Relaxed structures from a DFT study of these cases:
- tetrakis(dimethylamido)hafnium adsorbed on a full inhibitor layer of methoxytrimethylsilane (bound by SiMe3(OMe) → SiC4H11O* + ½ H2; 2.5 per nm²) on bare Ru(0001)
- the reaction Hf(NMe2)4 → C8H23HfN4* + H* (by C-H scission; Hf(NMe2)4 = tetrakis(dimethylamido)hafnium) at a full inhibitor layer of methoxytrimethylsilane (bound by SiMe3(OMe) → SiC4H11O* + ½ H2; 2.5 per nm²) on bare Ru(0001)
- the reaction [C3H9OSi]* + Hf(NMe2)4 → NMe2* + [C3H9OSi]Hf(NMe2)3* (Hf(NMe2)4 = tetrakis(dimethylamido)hafnium) at a full inhibitor layer of methoxytrimethylsilane (bound by SiMe3(OMe) → SiC4H11O* + ½ H2; 2.5 per nm²) on bare Ru(0001)
- the reaction Hf(NMe2)4 → Hf(NMe2)3* + NMe2* (Hf(NMe2)4 = tetrakis(dimethylamido)hafnium) at a full inhibitor layer of methoxytrimethylsilane (bound by SiMe3(OMe) → SiC4H11O* + ½ H2; 2.5 per nm²) on bare Ru(0001)
- tetrakis(dimethylamido)hafnium adsorbed on a full inhibitor layer of methoxytrimethylsilane (bound by SiMe3(OMe) → SiC4H11O* + ½ H2; 2.5 per nm²), less one molecule per cell, on bare Ru(0001)
- the reaction Hf(NMe2)4 → C8H23HfN4* + H* (by C-H scission; Hf(NMe2)4 = tetrakis(dimethylamido)hafnium) at a full inhibitor layer of methoxytrimethylsilane (bound by SiMe3(OMe) → SiC4H11O* + ½ H2; 2.5 per nm²), less one molecule per cell, on bare Ru(0001)
- the reaction Hf(NMe2)4 → Hf(NMe2)3* + NMe2* (Hf(NMe2)4 = tetrakis(dimethylamido)hafnium) at a full inhibitor layer of methoxytrimethylsilane (bound by SiMe3(OMe) → SiC4H11O* + ½ H2; 2.5 per nm²), less one molecule per cell, on bare Ru(0001)
- the reaction [C3H9OSi]* + Hf(NMe2)4 → NMe2* + [C3H9OSi]Hf(NMe2)3* (Hf(NMe2)4 = tetrakis(dimethylamido)hafnium) at a full inhibitor layer of methoxytrimethylsilane (bound by SiMe3(OMe) → SiC4H11O* + ½ H2; 2.5 per nm²), less one molecule per cell, on bare Ru(0001)

They can include metastable forms and reference structures, such as a clean host or a free molecule. Learned potentials proposed many of the starting structures, and made any amorphous part.

A slab (C16H44O4Ru100Si4), relaxed in r2SCAN+rVV10 with the first 50 atoms held:
168
Lattice="13.485 0 0 -6.7425 11.6784 0 0 0 25" pbc="T T F"
Ru 0 1.557 6
Ru 2.697 1.557 6
Ru 5.394 1.557 6
Ru 8.091 1.557 6
Ru 10.788 1.557 6
Ru -1.349 3.893 6
Ru 1.348 3.893 6
Ru 4.045 3.893 6
Ru 6.742 3.893 6
Ru 9.439 3.893 6
Ru -2.697 6.229 6
Ru 0 6.229 6
Ru 2.697 6.229 6
Ru 5.394 6.229 6
Ru 8.091 6.229 6
Ru -4.046 8.564 6
Ru -1.349 8.564 6
Ru 1.348 8.564 6
Ru 4.045 8.564 6
Ru 6.742 8.564 6
Ru -5.394 10.9 6
Ru -2.697 10.9 6
Ru 0 10.9 6
Ru 2.697 10.9 6
Ru 5.394 10.9 6
Ru 1.348 0.779 8.126
Ru 4.045 0.779 8.126
Ru 6.742 0.779 8.126
Ru 9.439 0.779 8.126
Ru 12.136 0.779 8.126
Ru 0 3.114 8.126
Ru 2.697 3.114 8.126
Ru 5.394 3.114 8.126
Ru 8.091 3.114 8.126
Ru 10.788 3.114 8.126
Ru -1.349 5.45 8.126
Ru 1.348 5.45 8.126
Ru 4.045 5.45 8.126
Ru 6.742 5.45 8.126
Ru 9.439 5.45 8.126
Ru -2.697 7.786 8.126
Ru 0 7.786 8.126
Ru 2.697 7.786 8.126
Ru 5.394 7.786 8.126
Ru 8.091 7.786 8.126
Ru -4.046 10.121 8.126
Ru -1.349 10.121 8.126
Ru 1.348 10.121 8.126
Ru 4.045 10.121 8.126
Ru 6.742 10.121 8.126
Ru 8.077 1.549 10.232
Ru 10.787 1.549 10.239
Ru 5.393 1.559 10.242
Ru -1.341 3.902 10.248
Ru 4.041 3.881 10.24
Ru 6.739 3.894 10.247
Ru 9.439 3.896 10.25
Ru 8.099 6.233 10.204
Ru -4.063 8.558 10.241
Ru 4.041 8.57 10.244
Ru 2.694 10.903 10.23
Ru 5.397 10.906 10.228
Ru 0 1.555 10.256
Ru 2.706 1.562 10.275
Ru 1.35 3.902 10.264
Ru -2.688 6.222 10.261
Ru -0.005 6.228 10.255
Ru 2.679 6.232 10.258
Ru 5.414 6.229 10.25
Ru -1.346 8.561 10.272
Ru 1.349 8.555 10.26
Ru 6.736 8.562 10.251
Ru -5.384 10.902 10.251
Ru -2.706 10.891 10.274
Ru 0 10.909 10.255
Ru 1.344 0.797 12.288
Ru 12.122 0.799 12.302
Ru -0.009 3.08 12.296
Ru 2.653 3.081 12.31
Ru 8.11 3.116 12.313
Ru 10.827 3.132 12.29
Ru -1.369 5.416 12.298
Ru 6.695 5.439 12.331
Ru 9.441 5.409 12.287
Ru 4.069 5.472 12.287
Ru -2.738 7.783 12.309
Ru -0.004 7.809 12.35
Ru 2.715 7.817 12.287
Ru 5.401 7.815 12.291
Ru 8.089 7.757 12.348
Ru -4.07 10.09 12.31
Ru -1.312 10.137 12.284
Ru 1.356 10.103 12.282
Ru 4.032 10.143 12.345
Ru 6.727 10.142 12.301
Ru 4.053 0.739 12.354
Ru 6.73 0.763 12.368
Ru 9.514 0.751 12.354
Ru 1.337 5.455 12.354
Ru 5.331 3.151 12.534
C 8.156 1.482 13.667
C 5.502 4.748 13.857
H 8.204 2.657 14.016
H 4.49 5.259 14.133
C -4.272 8.19 14.116
H -3.167 7.877 14.224
H 6.84 10.772 14.298
H -4.293 9.261 14.431
O 4.431 0.648 14.531
C 1.49 5.432 14.488
H 9.775 5.179 14.596
O 0.063 7.923 14.622
H 8.144 1.067 14.675
Si 4.844 2.322 14.711
H -0.644 9.855 14.662
H 1.236 4.409 14.791
H 5.989 4.779 14.837
H 2.531 5.599 14.773
Si 3.912 10.028 14.756
H -1.599 5.111 14.876
H 4.886 7.703 14.905
H 3.114 7.692 14.966
H 2.401 2.781 15.117
H 8.147 4.813 15.15
H 1.512 10.635 15.233
C 4.01 8.225 15.306
C -0.643 8.96 15.301
H -2.969 10.547 15.281
C 6.499 10.5 15.346
H 2.606 0.205 15.426
C 9.05 5.369 15.405
Si 0.375 6.482 15.478
H -1.676 8.661 15.497
H 6.706 9.44 15.511
O 5.167 10.832 15.541
C -3.078 11.611 15.49
Si 8.612 7.175 15.585
C 3.338 2.946 15.657
C 2.472 10.735 15.744
H 7.07 2.9 15.806
C -1.218 5.586 15.79
O 6.969 7.237 15.79
H 9.399 0.115 15.938
H 3.413 4.008 15.891
H -6.36 11.121 15.996
C 6.185 2.316 16.056
H -2.001 6.226 16.195
H -0.142 9.206 16.241
H 6.517 1.293 16.255
H 9.491 4.93 16.303
H 4.046 8.156 16.4
H 4.04 0.141 16.496
H -1.043 4.781 16.512
H 3.27 2.408 16.608
H 5.391 6.284 16.68
H 2.41 10.224 16.71
C 6.415 6.577 16.918
H 5.773 2.719 16.987
H 1.827 7.783 17.05
C 1.067 7.005 17.139
C -4.131 7.928 17.139
H -3.039 7.961 17.122
H 6.978 5.673 17.183
H -4.489 8.955 17.261
H 1.536 6.138 17.613
H 6.393 7.242 17.788
H 0.287 7.362 17.817
H 9.062 7.368 18.031

A slab (C24H68HfN4O4Ru100Si4), relaxed in r2SCAN+rVV10 with the first 50 atoms held:
205
Lattice="13.485 0 0 -6.7425 11.6784 0 0 0 30" pbc="T T F"
Ru 0 1.557 6
Ru 2.697 1.557 6
Ru 5.394 1.557 6
Ru 8.091 1.557 6
Ru 10.788 1.557 6
Ru -1.349 3.893 6
Ru 1.348 3.893 6
Ru 4.045 3.893 6
Ru 6.742 3.893 6
Ru 9.439 3.893 6
Ru -2.697 6.229 6
Ru 0 6.229 6
Ru 2.697 6.229 6
Ru 5.394 6.229 6
Ru 8.091 6.229 6
Ru -4.046 8.564 6
Ru -1.349 8.564 6
Ru 1.348 8.564 6
Ru 4.045 8.564 6
Ru 6.742 8.564 6
Ru -5.394 10.9 6
Ru -2.697 10.9 6
Ru 0 10.9 6
Ru 2.697 10.9 6
Ru 5.394 10.9 6
Ru 1.348 0.779 8.126
Ru 4.045 0.779 8.126
Ru 6.742 0.779 8.126
Ru 9.439 0.779 8.126
Ru 12.136 0.779 8.126
Ru 0 3.114 8.126
Ru 2.697 3.114 8.126
Ru 5.394 3.114 8.126
Ru 8.091 3.114 8.126
Ru 10.788 3.114 8.126
Ru -1.349 5.45 8.126
Ru 1.348 5.45 8.126
Ru 4.045 5.45 8.126
Ru 6.742 5.45 8.126
Ru 9.439 5.45 8.126
Ru -2.697 7.786 8.126
Ru 0 7.786 8.126
Ru 2.697 7.786 8.126
Ru 5.394 7.786 8.126
Ru 8.091 7.786 8.126
Ru -4.046 10.121 8.126
Ru -1.349 10.121 8.126
Ru 1.348 10.121 8.126
Ru 4.045 10.121 8.126
Ru 6.742 10.121 8.126
Ru 10.794 1.53 10.232
Ru -0.008 1.559 10.247
Ru 8.096 1.569 10.235
Ru -1.325 3.919 10.239
Ru 4.041 3.876 10.242
Ru 6.741 3.884 10.233
Ru 9.421 3.896 10.249
Ru 5.411 6.228 10.243
Ru 8.098 6.235 10.206
Ru 4.039 8.566 10.25
Ru 6.735 8.556 10.239
Ru -5.396 10.892 10.25
Ru 2.693 10.908 10.214
Ru 5.397 10.904 10.231
Ru 2.71 1.57 10.272
Ru 5.391 1.557 10.255
Ru 1.348 3.902 10.267
Ru -2.691 6.225 10.253
Ru -0.002 6.229 10.263
Ru 2.677 6.232 10.262
Ru -4.065 8.555 10.252
Ru -1.35 8.56 10.28
Ru 1.352 8.558 10.257
Ru -2.703 10.889 10.263
Ru -0.007 10.898 10.254
Ru 10.783 3.152 12.244
Ru 9.497 0.74 12.337
Ru 1.382 0.761 12.271
Ru 6.766 0.779 12.321
Ru -0.045 3.065 12.347
Ru 2.669 3.089 12.307
Ru 6.704 5.411 12.338
Ru 9.416 5.403 12.277
Ru -1.382 5.453 12.296
Ru 4.069 5.461 12.289
Ru -2.743 7.786 12.319
Ru 2.709 7.81 12.293
Ru 5.417 7.803 12.281
Ru -4.069 10.112 12.291
Ru -1.336 10.12 12.281
Ru 1.355 10.102 12.274
Ru 6.745 10.116 12.287
Ru 4.037 0.734 12.355
Ru 12.164 0.817 12.366
Ru 8.105 3.136 12.363
Ru 1.323 5.456 12.375
Ru -0.002 7.816 12.352
Ru 8.094 7.755 12.373
Ru 4.045 10.134 12.374
Ru 5.327 3.13 12.552
C 8.266 1.583 13.702
C 5.495 4.735 13.853
H 7.338 0.903 14.041
N -0.81 2.017 14.071
H 4.471 5.247 14.117
H 10.725 2.965 14.257
H -3.267 7.657 14.298
C -4.372 7.943 14.266
O 4.36 0.655 14.547
H 1.045 1.109 14.55
C 1.349 5.447 14.539
H 6.869 10.578 14.511
H -4.394 8.996 14.6
H 8.61 1.871 14.703
Si 4.852 2.304 14.717
O 0.099 8.056 14.65
Si 3.886 9.771 14.672
H -0.606 9.987 14.669
H 0.942 4.464 14.814
H 5.966 4.778 14.839
H 9.791 4.953 14.785
H 2.396 5.449 14.844
C 11.563 2.542 14.852
H 3.074 7.425 14.894
C 0.17 1.56 15.039
H -1.749 5.493 15.017
H 4.828 7.476 14.999
H 2.508 3.142 15.087
H 6.597 8.92 15.159
H -3.107 10.542 15.19
C 3.913 7.994 15.307
H -1.727 8.776 15.342
C -0.677 9.072 15.278
H 1.588 10.444 15.289
H 8.216 4.489 15.368
C 6.577 9.98 15.393
H 11.112 1.745 15.46
H -1.585 3.347 15.512
Si 0.366 6.626 15.523
C -3.076 11.582 15.521
H 2.639 0.259 15.647
C 9.082 5.111 15.605
H 9.439 0.055 15.659
H -0.285 0.809 15.7
H 0.525 2.393 15.664
C 3.413 3.041 15.687
Si 8.562 6.903 15.721
C 2.572 10.65 15.716
O 5.247 10.361 15.799
H 7.004 2.893 15.925
C -1.295 5.907 15.923
O 6.909 6.89 15.95
H 6.636 1.182 16.086
C 6.19 2.181 16.068
H 3.667 4.036 16.063
H 7.28 10.193 16.202
H -1.986 6.638 16.344
H -0.289 9.286 16.28
H 3.844 7.945 16.399
H 9.548 4.748 16.525
H -2.553 11.643 16.484
H 3.18 2.414 16.556
H -1.191 5.101 16.655
H 2.526 10.316 16.766
H 6.722 5.092 16.995
H 5.296 6.145 16.952
C 6.386 6.135 17.024
H 1.77 8.04 17.045
H 9.411 2.325 17.113
H 5.746 2.37 17.052
C 1.122 7.17 17.161
H -3.262 8.143 17.176
C -4.27 7.737 17.289
H 0.846 0.645 17.385
H -4.931 8.577 17.529
H 1.726 6.359 17.579
H 8.87 0.751 17.705
H 11.638 3.136 17.772
Hf 4.879 10.986 17.796
C 9.525 1.594 17.928
H 0.348 7.415 17.894
H 6.679 6.556 17.996
H -4.81 11.091 18.038
N 10.909 1.178 18.084
H 9.224 7.067 18.155
C 1.076 0.061 18.278
H 5.214 8.261 18.42
C 11.725 2.31 18.491
H -0.707 2.036 18.562
H 3.567 7.65 18.621
N 6.675 10.961 18.723
H 9.158 2.069 18.848
N 3.8 9.736 18.935
C 4.295 8.373 19.009
H 1.405 0.764 19.056
H 1.773 9.277 19.312
H 11.409 2.694 19.471
H 2.245 10.961 19.622
C 2.578 9.924 19.686
H 7.831 9.524 19.763
C 7.012 10.237 19.937
H 4.535 8.088 20.043
H 6.152 9.69 20.317
H 2.728 9.684 20.748
H -6.141 10.93 20.722

A slab (C24H68HfN4O4Ru100Si4), relaxed in r2SCAN+rVV10 with the first 50 atoms held:
205
Lattice="13.485 0 0 -6.7425 11.6784 0 0 0 30" pbc="T T F"
Ru 0 1.557 6
Ru 2.697 1.557 6
Ru 5.394 1.557 6
Ru 8.091 1.557 6
Ru 10.788 1.557 6
Ru -1.349 3.893 6
Ru 1.348 3.893 6
Ru 4.045 3.893 6
Ru 6.742 3.893 6
Ru 9.439 3.893 6
Ru -2.697 6.229 6
Ru 0 6.229 6
Ru 2.697 6.229 6
Ru 5.394 6.229 6
Ru 8.091 6.229 6
Ru -4.046 8.564 6
Ru -1.349 8.564 6
Ru 1.348 8.564 6
Ru 4.045 8.564 6
Ru 6.742 8.564 6
Ru -5.394 10.9 6
Ru -2.697 10.9 6
Ru 0 10.9 6
Ru 2.697 10.9 6
Ru 5.394 10.9 6
Ru 1.348 0.779 8.126
Ru 4.045 0.779 8.126
Ru 6.742 0.779 8.126
Ru 9.439 0.779 8.126
Ru 12.136 0.779 8.126
Ru 0 3.114 8.126
Ru 2.697 3.114 8.126
Ru 5.394 3.114 8.126
Ru 8.091 3.114 8.126
Ru 10.788 3.114 8.126
Ru -1.349 5.45 8.126
Ru 1.348 5.45 8.126
Ru 4.045 5.45 8.126
Ru 6.742 5.45 8.126
Ru 9.439 5.45 8.126
Ru -2.697 7.786 8.126
Ru 0 7.786 8.126
Ru 2.697 7.786 8.126
Ru 5.394 7.786 8.126
Ru 8.091 7.786 8.126
Ru -4.046 10.121 8.126
Ru -1.349 10.121 8.126
Ru 1.348 10.121 8.126
Ru 4.045 10.121 8.126
Ru 6.742 10.121 8.126
Ru 10.789 1.528 10.231
Ru -0.008 1.552 10.248
Ru 8.094 1.568 10.235
Ru -1.33 3.91 10.23
Ru 4.041 3.881 10.245
Ru 6.738 3.884 10.232
Ru 9.42 3.899 10.242
Ru 2.682 6.237 10.246
Ru 5.404 6.226 10.241
Ru 8.098 6.232 10.21
Ru -4.06 8.553 10.249
Ru 4.038 8.565 10.246
Ru 6.736 8.555 10.242
Ru 2.693 10.907 10.212
Ru 5.397 10.902 10.228
Ru 2.707 1.568 10.268
Ru 5.389 1.557 10.254
Ru 1.353 3.906 10.269
Ru -2.694 6.229 10.262
Ru 0.007 6.227 10.263
Ru -1.348 8.557 10.28
Ru 1.353 8.555 10.262
Ru -5.396 10.89 10.251
Ru -2.704 10.886 10.261
Ru -0.01 10.899 10.253
Ru 10.768 3.139 12.236
Ru 4.033 0.734 12.349
Ru 9.473 0.746 12.334
Ru 1.381 0.758 12.271
Ru 6.756 0.776 12.325
Ru -0.036 3.03 12.32
Ru 2.666 3.092 12.311
Ru -1.338 5.445 12.315
Ru 6.704 5.411 12.341
Ru 9.389 5.4 12.278
Ru 4.046 5.466 12.306
Ru -2.74 7.796 12.328
Ru 2.693 7.799 12.295
Ru 5.412 7.803 12.281
Ru -4.067 10.097 12.3
Ru -1.329 10.121 12.283
Ru 1.346 10.099 12.275
Ru 6.74 10.116 12.284
Ru 12.154 0.809 12.366
Ru 8.102 3.139 12.363
Ru 1.279 5.458 12.379
Ru 0.011 7.839 12.361
Ru 8.092 7.759 12.371
Ru 4.042 10.138 12.362
Ru 5.32 3.142 12.531
C 8.243 1.592 13.709
C 5.459 4.752 13.835
H 7.297 0.934 14.05
N -0.837 2.013 14.075
H 4.412 5.264 14.098
H 10.705 2.986 14.243
H -1.067 5.169 14.162
C 0.096 5.208 14.197
C -4.311 8.055 14.214
H -3.196 7.779 14.278
O 4.301 0.717 14.546
H -4.338 9.117 14.533
H 6.915 10.589 14.498
H 1.018 1.115 14.564
H 0.335 4.217 14.6
H 8.585 1.867 14.715
Si 4.766 2.37 14.686
Si 3.926 9.89 14.669
C 11.553 2.589 14.844
H 5.912 4.814 14.827
O 0.177 7.942 14.797
H -0.365 9.916 14.818
H 2.494 3.498 14.913
H 3.079 7.588 14.854
C 0.147 1.58 15.048
H 10.183 5.203 15.007
H 4.829 7.586 15.021
H 8.539 4.616 15.152
H 6.626 8.973 15.236
C 3.92 8.125 15.308
H -2.9 10.552 15.277
H 1.66 10.69 15.275
C 6.618 10.045 15.414
H 11.105 1.833 15.505
H -1.583 3.428 15.462
Si 0.254 6.438 15.549
C -0.434 9.038 15.47
C -3.056 11.601 15.535
H 2.608 0.11 15.585
H 0.512 2.428 15.648
C 3.301 3.168 15.579
C 9.279 5.275 15.619
H 9.582 0.198 15.737
H -0.304 0.851 15.735
Si 8.618 7.024 15.675
H -1.491 8.834 15.662
C 2.647 10.801 15.73
O 6.964 6.905 15.848
O 5.295 10.463 15.798
H 6.911 2.98 15.87
H 6.518 1.284 16.117
C 6.088 2.289 16.056
H 3.652 4.05 16.119
H 2.663 5.977 16.117
H 7.325 10.299 16.207
H 2.877 2.479 16.319
H -2.128 6.619 16.298
H 3.808 8.071 16.395
H 0.076 9.247 16.418
H 4.135 0.127 16.515
H 9.516 4.894 16.618
C 1.736 6.17 16.649
C -1.176 6.37 16.759
H 2.554 10.411 16.757
H 6.799 5.125 16.925
H 5.362 6.165 16.872
C 6.452 6.165 16.939
H 5.651 2.53 17.031
H -3.339 8.401 17.14
H 9.331 2.389 17.153
H -1.264 5.358 17.164
C -4.315 7.923 17.248
H 1.513 5.302 17.278
H 1.884 7.028 17.311
H 0.868 0.72 17.389
H 8.442 8.708 17.478
H -1.024 7.047 17.604
H 11.564 3.193 17.737
H 8.797 0.818 17.756
Hf 4.854 11.062 17.785
H 6.743 6.605 17.902
C 9.459 1.658 17.966
N 10.845 1.239 18.092
H 9.227 7.259 18.115
H -4.822 11.169 18.101
C 1.064 0.152 18.3
H 5.332 8.354 18.401
H -0.759 2.103 18.512
C 11.671 2.376 18.464
H 3.721 7.641 18.518
N 6.644 11.072 18.727
H 9.113 2.137 18.893
C 4.383 8.403 18.95
N 3.809 9.733 18.87
H 1.787 9.146 19.049
H 1.377 0.867 19.075
H 11.381 2.773 19.447
C 2.519 9.823 19.515
H 2.128 10.84 19.454
H 7.753 9.633 19.817
H 4.592 8.114 19.99
C 6.946 10.366 19.962
H 6.067 9.845 20.338
H 2.584 9.552 20.578
H -6.208 11.068 20.738

A slab (C16H44O4Ru100Si4), relaxed in r2SCAN+rVV10 with the first 50 atoms held:
168
Lattice="13.485 0 0 -6.7425 11.6784 0 0 0 25" pbc="T T F"
Ru 0 1.557 6
Ru 2.697 1.557 6
Ru 5.394 1.557 6
Ru 8.091 1.557 6
Ru 10.788 1.557 6
Ru -1.349 3.893 6
Ru 1.348 3.893 6
Ru 4.045 3.893 6
Ru 6.742 3.893 6
Ru 9.439 3.893 6
Ru -2.697 6.229 6
Ru 0 6.229 6
Ru 2.697 6.229 6
Ru 5.394 6.229 6
Ru 8.091 6.229 6
Ru -4.046 8.564 6
Ru -1.349 8.564 6
Ru 1.348 8.564 6
Ru 4.045 8.564 6
Ru 6.742 8.564 6
Ru -5.394 10.9 6
Ru -2.697 10.9 6
Ru 0 10.9 6
Ru 2.697 10.9 6
Ru 5.394 10.9 6
Ru 1.348 0.779 8.126
Ru 4.045 0.779 8.126
Ru 6.742 0.779 8.126
Ru 9.439 0.779 8.126
Ru 12.136 0.779 8.126
Ru 0 3.114 8.126
Ru 2.697 3.114 8.126
Ru 5.394 3.114 8.126
Ru 8.091 3.114 8.126
Ru 10.788 3.114 8.126
Ru -1.349 5.45 8.126
Ru 1.348 5.45 8.126
Ru 4.045 5.45 8.126
Ru 6.742 5.45 8.126
Ru 9.439 5.45 8.126
Ru -2.697 7.786 8.126
Ru 0 7.786 8.126
Ru 2.697 7.786 8.126
Ru 5.394 7.786 8.126
Ru 8.091 7.786 8.126
Ru -4.046 10.121 8.126
Ru -1.349 10.121 8.126
Ru 1.348 10.121 8.126
Ru 4.045 10.121 8.126
Ru 6.742 10.121 8.126
Ru 8.09 1.568 10.231
Ru -1.346 3.892 10.241
Ru 4.042 3.886 10.244
Ru 6.742 3.887 10.235
Ru 9.438 3.887 10.244
Ru 0.006 6.227 10.25
Ru 2.683 6.236 10.242
Ru 5.402 6.229 10.243
Ru 8.097 6.227 10.206
Ru -4.059 8.558 10.233
Ru 4.04 8.564 10.24
Ru 6.736 8.555 10.249
Ru -0.01 10.902 10.249
Ru 2.694 10.906 10.226
Ru 5.39 10.905 10.237
Ru -0.002 1.55 10.269
Ru 2.7 1.559 10.274
Ru 5.387 1.559 10.252
Ru 10.788 1.552 10.256
Ru 1.357 3.903 10.271
Ru -2.697 6.231 10.253
Ru -1.343 8.557 10.272
Ru 1.351 8.557 10.262
Ru -5.387 10.905 10.254
Ru -2.707 10.888 10.262
Ru 4.039 0.727 12.343
Ru 1.343 0.785 12.292
Ru 6.748 0.781 12.318
Ru 12.128 0.78 12.32
Ru 0.004 3.087 12.311
Ru 2.667 3.086 12.321
Ru 10.796 3.118 12.286
Ru -1.356 5.418 12.295
Ru 6.703 5.424 12.34
Ru 9.409 5.394 12.283
Ru 4.051 5.481 12.311
Ru -2.729 7.794 12.31
Ru 2.702 7.804 12.288
Ru 5.393 7.814 12.293
Ru 8.09 7.759 12.343
Ru -4.074 10.079 12.318
Ru -1.322 10.119 12.279
Ru 1.346 10.096 12.279
Ru 6.722 10.131 12.289
Ru 4.017 10.152 12.349
Ru 9.501 0.749 12.369
Ru 8.109 3.172 12.36
Ru 1.282 5.442 12.351
Ru 0.015 7.818 12.354
Ru 5.33 3.156 12.51
C 8.209 1.627 13.67
C 5.468 4.757 13.838
H 7.271 0.947 14.026
C -4.222 8.322 14.05
C 0.037 4.945 14.091
H -1.122 5.069 14.142
H 4.43 5.284 14.103
H -3.121 7.999 14.213
H -4.226 9.414 14.331
H 6.987 10.606 14.389
O 4.362 0.677 14.507
H 0.152 3.917 14.501
O 0.162 7.691 14.646
H 8.532 1.944 14.665
Si 4.745 2.35 14.652
H 2.421 3.417 14.723
H 5.911 4.791 14.838
H -0.054 9.721 14.803
Si 3.97 10.514 14.759
H 10.052 5.455 14.911
H 4.838 8.166 15.047
H 8.378 4.98 15.124
H 3.087 8.297 15.219
C 3.191 3.078 15.434
Si 0.373 6.2 15.421
C -0.119 8.84 15.449
H -2.694 10.533 15.374
C 6.565 10.791 15.418
H 1.625 11.197 15.439
O 5.299 11.364 15.365
H -4.089 11.638 15.437
C 9.168 5.611 15.542
C 4.038 8.773 15.475
C -2.999 11.572 15.512
H 2.856 6.078 15.622
Si 8.603 7.393 15.55
O 6.95 7.401 15.654
C 2.638 11.328 15.819
H 9.579 0.716 15.923
H 6.815 3.079 15.907
H -1.128 8.776 15.867
H 6.577 9.83 15.942
H -6.231 11.497 15.892
H 3.476 3.951 16.022
H 6.505 1.365 16.139
C 6.023 2.343 16.055
H 2.714 2.359 16.107
C 2.005 6.129 16.3
H 0.613 8.935 16.258
H -1.927 6.367 16.36
H 4.065 0.233 16.502
H 9.414 5.243 16.543
H 5.312 6.523 16.507
H 4.14 8.782 16.568
C -0.941 6.114 16.75
C 6.345 6.758 16.766
H 2.701 10.88 16.817
H 2.01 5.251 16.95
H 2.125 7.009 16.937
H 5.541 2.56 17.014
H 6.859 5.825 17.031
H -1 5.097 17.15
C -4.238 8.286 17.073
H -3.147 8.344 17.081
H -4.626 9.308 17.109
H -0.722 6.784 17.585
H 6.338 7.414 17.643
H 8.943 7.782 17.995
